Relaxed structures: TaZr on amorphous ZrO2

The learned potential PET-MAD made the oxide and the electrode by melting and quenching. DFT then relaxed the atoms toward forces of 0.1 eV/Å.

A periodic stack of oxide and electrode (O84Ta30Zr71), relaxed in r2SCAN:
185
Lattice="10.5 0 0 0 10.5 0 0 0 25.7135" pbc="T T T"
Zr 0.526 3.28 0.055
Zr 7.059 4.878 0.086
O 0.041 8.199 0.122
Zr 6.866 8.142 0.304
Zr 4.255 10.167 0.512
Zr 8.227 1.497 0.61
O 0.369 5.102 0.765
Zr 3.898 3.052 0.901
O 7.53 10.096 1.037
O 6.067 6.259 1.135
O 2.005 2.373 1.416
O 7.38 3.392 1.393
Zr 9.921 6.676 1.365
O 5.105 8.56 1.454
O 2.387 9.969 1.518
O 9.915 2.446 1.668
O 4.849 1.225 1.897
O 2.525 7.151 1.902
O 8.212 7.888 1.967
O 10.47 10.333 2.049
O 4.229 4.502 2.212
Zr 4.431 6.756 2.407
O 7.902 1.309 2.829
O 8.98 5.284 2.765
Zr 8.595 9.667 2.808
Zr 1.088 1.48 2.951
Zr 1.859 8.587 3.093
Zr 8.526 3.27 3.173
O 10.497 7.479 3.288
Zr 5.862 1.031 3.664
O 3.791 8.368 3.777
O 2.873 2.504 3.92
O 6.834 9.822 3.952
O 5.361 5.904 4.096
O 10.393 2.604 4.179
O 6.271 2.981 4.178
Zr 4.173 4.071 4.28
O 1.751 0.054 4.372
O 2.764 5.472 4.367
Zr 9.264 6.261 4.513
O 9.468 10.05 4.738
O 7.794 7.479 4.975
O 8.556 4.136 5.052
O 4.503 0.569 5.25
O 1.644 8.15 5.401
Zr 3.711 9.088 5.725
Zr 5.996 6.834 5.766
Zr 2.668 1.712 5.854
O 0.028 5.516 5.892
Zr 7.78 9.609 5.905
Zr 10.399 3.36 6.103
Zr 2.025 6.041 6.063
O 7.131 1.149 6.232
O 4.614 3.187 6.234
O 5.801 8.86 6.208
Zr 0.478 9.745 6.195
Zr 6.896 3.324 6.325
O 3.902 7.083 6.303
O 1.982 3.717 6.369
O 0.625 1.396 6.679
O 6.902 5.322 6.699
O 9.428 8.485 6.782
O 2.565 10.278 6.905
O 8.835 2.921 7.354
Zr 5.137 1.196 7.464
Zr 3.338 3.897 8.131
Ta 7.896 1.177 8.318
Ta 5.995 8.67 8.314
Zr 3.868 6.851 8.449
Ta 8.75 8.937 8.604
Zr 6.745 5.795 8.733
Zr 3.152 9.74 8.923
Zr 0.356 1.014 8.973
Zr 9.169 4.025 9.27
Ta 6.234 2.949 9.693
Ta 0.722 8.678 9.768
Ta 1.507 6.068 10.182
Zr 3.509 1.756 10.361
Zr 6.057 0.089 10.468
Ta 9.117 6.848 10.463
Zr 1.336 3.31 10.765
Zr 4.344 4.923 11.075
Zr 6.287 7.769 11.071
Zr 8.83 2.141 11.495
Ta 3.008 8.086 11.491
Ta 7.236 4.742 11.588
Zr 8.964 9.637 11.567
Zr 1.278 0.173 12.244
Ta 10.014 4.93 12.204
Ta 6.047 2.148 12.426
Ta 0.44 7.627 12.57
Ta 4.288 10.309 13.014
Zr 2.393 5.448 13.141
Ta 3.227 2.491 13.223
Zr 8.22 6.876 13.443
Zr 4.995 7.275 13.524
Ta 6.957 9.638 13.606
Ta 0.564 2.983 13.826
Ta 8.288 3.88 14.246
Zr 5.387 4.495 14.268
Zr 9.197 0.922 14.462
Zr 2.392 8.465 14.558
Ta 10.028 8.838 15.069
Zr 6.455 1.663 15.193
Zr 0.104 5.796 15.288
Ta 1.415 0.741 15.41
Ta 2.556 3.893 15.711
Ta 4.97 9.287 15.686
Ta 3.87 1.388 15.776
Ta 6.795 6.923 15.901
Ta 7.728 9.702 16.463
Zr 3.867 6.433 16.641
Zr 10.433 3.04 16.822
Ta 8.017 4.66 16.968
Zr 5.259 3.678 17.283
Ta 8.11 1.85 17.612
Ta 10.334 10.351 17.614
Zr 2.837 9.278 17.7
Ta 5.531 0.607 17.895
Zr 9.014 7.384 17.858
Ta 5.921 8.242 18.123
Zr 2.32 1.727 18.247
O 2.593 7.165 18.364
Zr 1.233 5.489 18.521
O 0.925 3.433 18.807
Ta 6.438 5.675 19.055
O 5.224 3.76 19.365
O 10.242 6.596 19.429
O 4.328 8.994 19.361
O 9.783 9.525 19.4
O 7.489 7.64 19.482
Zr 7.732 10.009 19.638
O 8.29 1.587 19.725
O 5.799 0.91 19.968
Zr 10.182 2.294 20.04
O 3.08 2.047 20.231
Zr 3.557 7.187 20.238
O 2.387 5.367 20.331
Zr 6.837 2.926 20.361
Zr 3.993 0.156 20.656
O 4.993 5.874 20.681
Zr 3.672 3.88 20.754
Zr 8.738 6.534 20.875
O 7.387 4.92 20.956
Zr 0.512 9.603 21.113
O 9.865 3.847 21.17
O 1.902 8.04 21.225
O 10.075 0.863 21.747
O 9.572 8.259 21.77
O 6.957 7.277 21.936
O 7.34 10.081 21.868
O 5.371 3.642 21.986
O 4.379 8.701 21.982
O 2.324 10.473 22.017
O 7.741 2.305 22.389
O 4.714 1.085 22.559
O 2.83 3.303 22.641
Zr 5.865 5.752 22.622
O 9.247 5.967 22.826
O 3.712 6.238 22.915
Zr 9.057 3.963 23.04
Zr 6.201 8.828 23.013
Zr 2.567 8.308 23.14
Zr 8.596 0.475 23.206
Zr 2.796 1.372 23.423
O 0.576 9.293 23.503
Zr 5.82 2.457 23.673
O 7.106 4.49 23.732
Zr 2.235 5.015 23.707
O 0.478 4.042 23.764
O 1.3 6.828 23.803
Zr 9.751 7.662 23.849
O 8.106 8.927 24.131
O 6.037 7.029 24.273
O 7.122 1.253 24.588
O 2.831 9.682 24.691
O 1.346 1.47 24.764
O 5.576 9.495 24.843
O 4.165 1.545 25.032
O 9.001 3.176 25.012
O 9.564 0.498 25.095
O 5.338 3.783 25.256
O 2.623 4.12 25.39
O 8.493 6.459 25.511
Zr 0.852 10.069 25.622

A periodic stack of oxide and electrode (O84Ta30Zr71), relaxed in r2SCAN:
185
Lattice="10.5 0 0 0 10.5 0 0 0 25.4793" pbc="T T T"
O 3.463 2.901 0.208
Zr 3.581 8.249 0.25
O 8.619 4.128 0.398
Zr 1.371 5.315 0.366
Zr 7.414 2.382 0.472
Zr 6.523 6.048 0.452
O 0.047 0.506 0.596
Zr 1.454 1.987 0.787
O 7.849 0.27 0.86
O 1.84 7.271 0.879
O 4.635 6.518 1.075
O 2.998 0.648 1.174
O 5.528 1.583 1.249
O 6.102 4.087 1.19
O 6.744 8.29 1.446
O 0.006 5.719 1.798
O 9.446 8.695 1.765
O 7.877 6.091 1.928
Zr 6.063 10.178 1.855
Zr 4.385 3.332 2.025
O 2.004 3.892 1.959
O 8.682 2.303 2.234
O 3.641 8.725 2.298
Zr 9.587 0.384 2.41
Zr 9.016 4.441 2.405
Zr 0.546 7.548 2.699
O 0.993 1.492 2.802
Zr 2.732 0.038 3.077
Zr 7.772 7.794 3.181
Zr 4.051 6.902 3.261
O 7.65 9.979 3.312
O 4.151 4.9 3.389
O 0.939 9.498 3.486
O 4.948 10.485 3.5
O 3.342 2.09 3.578
O 6.041 6.636 3.704
O 5.628 2.976 3.812
O 2.025 6.761 3.824
O 10.31 3.825 3.925
O 9.546 7.101 4.007
Zr 1.693 3.293 4.116
O 7.904 4.295 4.149
O 9.477 0.743 4.598
Zr 6.037 4.795 4.658
Zr 4.932 1.417 4.917
O 7.422 8.236 5.138
O 3.004 0.026 5.174
Zr 8.926 2.751 5.201
O 4.058 7.357 5.363
O 7.025 1.714 5.468
Zr 7.825 10.206 5.526
O 2.39 4.487 5.627
O 0.893 2.069 5.719
Zr 0.793 10.402 5.72
Zr 2.129 6.586 6.075
Zr 8.843 7.145 6.214
O 9.626 9.178 6.17
O 5.754 10.184 6.29
O 1.781 8.638 6.398
O 5.194 4.465 6.5
O 7.384 5.734 6.456
O 0.159 6.232 6.484
Zr 3.988 9.069 6.47
O 4.155 2.047 6.747
Zr 6.268 2.58 7.441
Zr 3.322 4.031 7.458
Ta 8.413 4.337 7.745
Zr 0.297 2.367 7.799
Zr 5.725 6.105 7.907
Zr 9.371 9.422 8.295
Ta 6.539 9.694 8.267
Zr 3.273 1.054 8.486
Ta 1.835 8.989 8.547
Zr 0.372 5.781 8.564
Ta 2.941 6.455 9.111
Ta 8.223 1.487 9.172
Ta 4.418 8.936 9.62
Zr 8.344 6.83 9.738
Ta 6.961 4.105 9.968
Ta 1.95 3.097 10.124
Ta 0.176 0.71 10.307
Ta 9.749 3.61 10.267
Zr 5.598 1.279 10.527
Zr 4.243 4.384 10.542
Ta 0.198 8.199 10.792
Zr 7.804 9.577 10.997
Ta 2.688 0.156 11.278
Zr 5.822 6.942 11.536
Ta 0.829 5.505 11.574
Zr 2.764 7.763 11.881
Zr 8.441 2.016 12.267
Zr 8.418 5.178 12.361
Ta 1.07 2.318 12.668
Ta 4.925 9.563 12.676
Ta 5.764 4.338 12.828
Ta 10.398 10.028 12.879
Zr 4.183 1.961 13.23
Zr 8.803 7.777 13.254
Ta 2.68 4.704 13.372
Ta 0.938 7.184 14.23
Zr 7.437 10.423 14.239
Zr 10.228 4.353 14.506
Zr 2.414 10.145 14.507
Ta 3.737 7.043 14.55
Ta 7.299 3.289 14.72
Ta 10.262 1.422 14.93
Zr 6.695 6.466 14.97
Ta 4.551 4.336 15.425
Ta 2.259 2.541 15.496
Ta 10.012 9.306 15.61
Ta 4.93 9.2 15.657
Ta 5.331 1.564 15.98
Ta 1.874 5.326 16.222
Zr 8.221 1.509 16.83
Zr 9.637 6.473 16.839
Zr 1.969 8.145 17.081
Zr 7.408 9.039 17.109
Zr 6.784 4.103 17.337
Zr 4.663 6.719 17.287
Ta 1.032 0.571 17.555
Zr 10.478 3.349 17.566
Ta 3.73 0.126 17.808
Zr 3.47 3.275 17.991
O 7.829 0.317 18.493
O 8.39 3.209 18.471
O 5.484 3.38 18.842
O 9.513 6.077 19.028
Zr 6.122 1.408 19.245
O 1.484 7.734 19.165
O 7.588 8.457 19.237
Zr 1.269 5.688 19.313
O 5.438 6.722 19.282
O 3.17 4.845 19.511
O 0.386 10.448 19.526
O 0.291 3.747 19.724
Zr 5.51 8.676 19.939
O 4.438 10.483 19.964
Zr 5.088 4.896 20.132
Zr 2.32 9.302 20.073
Zr 8.895 9.995 20.087
O 7.178 4.985 20.223
Zr 8.077 6.835 20.393
Zr 8.859 3.821 20.485
O 9.055 1.765 20.567
Zr 0.694 1.761 20.654
O 7.107 0.11 21.029
O 3.784 8.042 20.994
O 5.483 2.649 21.14
O 9.414 8.208 21.18
O 2.367 2.753 21.334
Zr 3.903 1.356 21.52
O 2.048 0.222 21.633
O 1.414 5.963 21.578
O 6.503 7.861 21.64
O 9.089 5.607 21.885
O 4.629 5.201 22.1
O 9.996 0.295 22.225
O 7.789 3.252 22.293
O 0.018 3.259 22.427
Zr 3.167 6.692 22.445
Zr 8.226 1.179 22.63
O 1.639 8.236 22.626
Zr 10.431 7.059 22.663
O 4.707 0.035 22.918
Zr 5.808 3.627 23.025
O 3.954 2.628 23.239
Zr 1.944 3.397 23.285
Zr 5.956 8.867 23.332
Zr 1.09 10.05 23.515
O 7.594 10.044 23.743
Zr 9.136 4.161 23.854
O 4.378 7.573 23.897
O 2.501 5.291 24.029
O 1.904 1.448 24.142
O 6.905 4.901 24.146
O 10.083 8.693 24.123
O 6.146 2.03 24.26
O 10.298 5.857 24.318
O 8.756 2.128 24.369
O 7.232 7.61 24.559
O 2.647 9.609 24.665
Zr 4.182 1.081 24.837
O 0.665 3.535 25.035
Zr 8.49 9.001 25.346
O 5.161 9.727 25.441

A periodic stack of oxide and electrode (O84Ta30Zr71), relaxed in r2SCAN:
185
Lattice="10.5 0 0 0 10.5 0 0 0 25.9994" pbc="T T T"
O 4.677 2.434 0.087
Zr 4.004 7.394 0.224
O 2.743 0.418 0.413
Zr 7.022 5.868 0.548
O 1.461 2.86 0.719
Zr 10.14 4.135 0.669
Zr 9.128 9.075 0.683
O 8.474 2.565 0.804
O 2.238 8.198 1.017
O 4.77 9.275 1.054
O 0.852 5.534 1.212
O 0.092 0.26 1.303
Zr 6.419 2.366 1.388
O 5.257 6.423 1.5
O 7.543 7.982 1.495
O 3.473 4.124 1.705
O 6.363 4.271 1.93
O 10.126 8.041 2.043
O 7.985 10.419 1.965
O 8.551 5.512 2.134
Zr 2.863 9.759 2.219
O 5.337 1.019 2.361
Zr 9.356 1.394 2.467
O 10.325 3.246 2.647
Zr 1.335 6.866 2.576
Zr 6.219 9.529 2.681
Zr 2.098 3.063 2.823
O 3.351 7.081 2.977
O 2.296 1.018 3.118
Zr 4.494 5.27 3.059
Zr 8.586 7.351 3.342
O 7.599 2.295 3.351
Zr 7.827 4.341 3.658
O 1.932 4.907 3.729
O 4.325 9.612 3.711
O 1.784 8.957 3.843
O 6.594 8.027 3.979
O 4.01 3.128 4.085
O 0.119 6.625 4.217
O 6.041 4.738 4.312
O 9.646 0.922 4.388
O 6.578 0.111 4.635
Zr 4.659 1.216 4.764
O 8.273 5.957 4.819
O 8.919 8.674 4.792
Zr 1.09 0.378 4.86
O 1.343 2.518 4.863
Zr 3.535 7.995 4.986
O 4.143 6.095 5.061
Zr 0.765 4.41 5.353
Zr 7.92 1.603 5.484
O 8.875 3.571 5.474
O 3.045 0.3 5.793
O 6.05 2.497 5.927
Zr 4.716 4.319 5.939
Zr 10.318 7.702 5.984
Zr 7.044 8.867 5.97
O 0.383 9.59 6.235
O 2.571 4.24 6.433
O 2.087 7.549 6.368
O 4.925 8.768 6.35
O 10.408 5.705 6.707
O 8.105 10.497 6.684
Ta 2.378 2.161 6.796
Zr 8.274 5.202 6.88
O 6.28 5.354 6.97
O 8.423 7.465 7.012
Ta 3.997 10.311 7.725
Ta 5.145 2.215 7.943
Zr 0.768 10.048 8.175
Ta 2.424 7.282 8.349
Ta 2.981 4.355 8.548
Zr 7.72 0.115 8.699
Zr 10.261 2.59 8.735
Ta 0.5 5.489 8.663
Zr 5.797 5.124 8.961
Zr 8.497 7.892 9.142
Ta 2.481 1.65 9.483
Zr 5.455 8.354 9.55
Ta 7.166 2.538 9.915
Zr 8.784 5.036 10.157
Ta 2.685 9.328 10.175
Ta 5.121 0.666 10.38
Ta 0.445 7.472 10.678
Ta 10.248 10.222 10.741
Ta 4.315 3.351 10.782
Zr 3.402 6.497 11.096
Zr 1.452 4.158 11.222
Ta 7.461 9.682 11.442
Zr 9.48 2.408 11.751
Ta 2.018 1.021 12.116
Ta 6.664 3.894 12.203
Zr 6.562 6.82 12.264
Zr 4.567 9.267 12.459
Ta 9.048 5.098 13.01
Ta 1.638 8.888 12.953
Ta 6.748 1.288 13.139
Ta 9.224 7.903 13.128
Zr 3.977 5.074 13.425
Zr 9.643 0.176 13.481
Zr 4.197 2.286 13.485
Ta 1.147 6.299 13.514
Zr 0.954 3.467 14.146
Ta 6.744 9.248 14.236
Ta 6.494 4.416 14.836
Ta 8.693 2.675 14.909
Zr 4.093 7.516 15.034
Zr 1.401 0.703 15.109
Zr 4.173 10.467 15.262
Ta 7.386 7.004 15.45
Ta 9.63 5.518 15.544
Ta 0.359 8.312 15.5
Zr 3.415 3.447 16.038
Ta 8.644 9.925 16.042
Zr 6.184 1.744 16.342
Zr 1.676 5.809 16.644
Zr 0.377 2.959 17.168
Zr 5.101 5.673 17.264
Zr 5.972 8.958 17.321
Zr 7.771 4.338 17.424
Ta 2.729 1.155 17.64
Zr 2.725 8.781 17.603
Ta 0.229 10.289 17.731
Zr 9.254 7.537 18.032
Zr 8.309 1.22 18.337
O 1.101 4.385 18.738
Zr 3.057 3.937 19.052
O 10.346 9.01 19.219
O 4.965 9.003 19.346
O 8.255 4.964 19.379
O 2.431 7.741 19.434
O 3.436 2.018 19.463
O 4.421 5.56 19.505
O 10.207 6.465 19.892
Zr 10.056 4.355 20.138
Zr 6.46 5.324 20.123
Zr 4.058 0.275 20.163
O 8.832 2.522 20.193
O 8.306 0.171 20.333
Zr 10.361 0.866 20.513
Zr 4.116 7.401 20.547
Zr 6.798 9.306 20.548
Zr 0.726 7.913 20.743
O 6.419 7.241 20.75
O 5.878 0.7 21.009
O 0.697 2.615 21.117
O 6.288 3.701 21.31
O 2.56 10.441 21.367
Zr 7.419 1.892 21.522
O 0.094 9.695 21.654
O 2.083 4.793 21.873
O 4.842 8.856 21.896
O 2.463 7.599 21.994
O 9.662 4.489 22.27
O 4.776 6.127 22.392
O 10.227 7.473 22.601
O 7.588 8.917 22.599
O 8.852 0.994 22.814
Zr 0.952 3.486 22.944
O 7.354 5.966 23.149
Zr 2.893 9.483 23.088
Zr 6.071 7.636 23.198
Zr 9.514 9.386 23.34
O 6.964 2.604 23.448
Zr 5.914 4.376 23.366
Zr 2.856 5.954 23.396
Zr 9.435 5.999 23.695
O 3.945 4.135 23.76
O 4.329 0.087 23.901
O 1.19 9.992 24.112
O 0.916 5.203 24.175
O 3.652 7.879 24.232
O 2.1 2.335 24.264
Zr 8.297 1.781 24.722
O 10.128 2.73 24.811
O 9.177 7.992 24.92
O 9.369 0.07 25.133
O 6.02 7.3 25.184
O 6.325 4.467 25.31
Zr 0.983 1.014 25.487
O 8.873 5.285 25.535
O 3.181 5.707 25.51
Zr 4.699 0.443 25.733
Zr 3.158 3.653 25.682
O 6.705 0.931 25.756
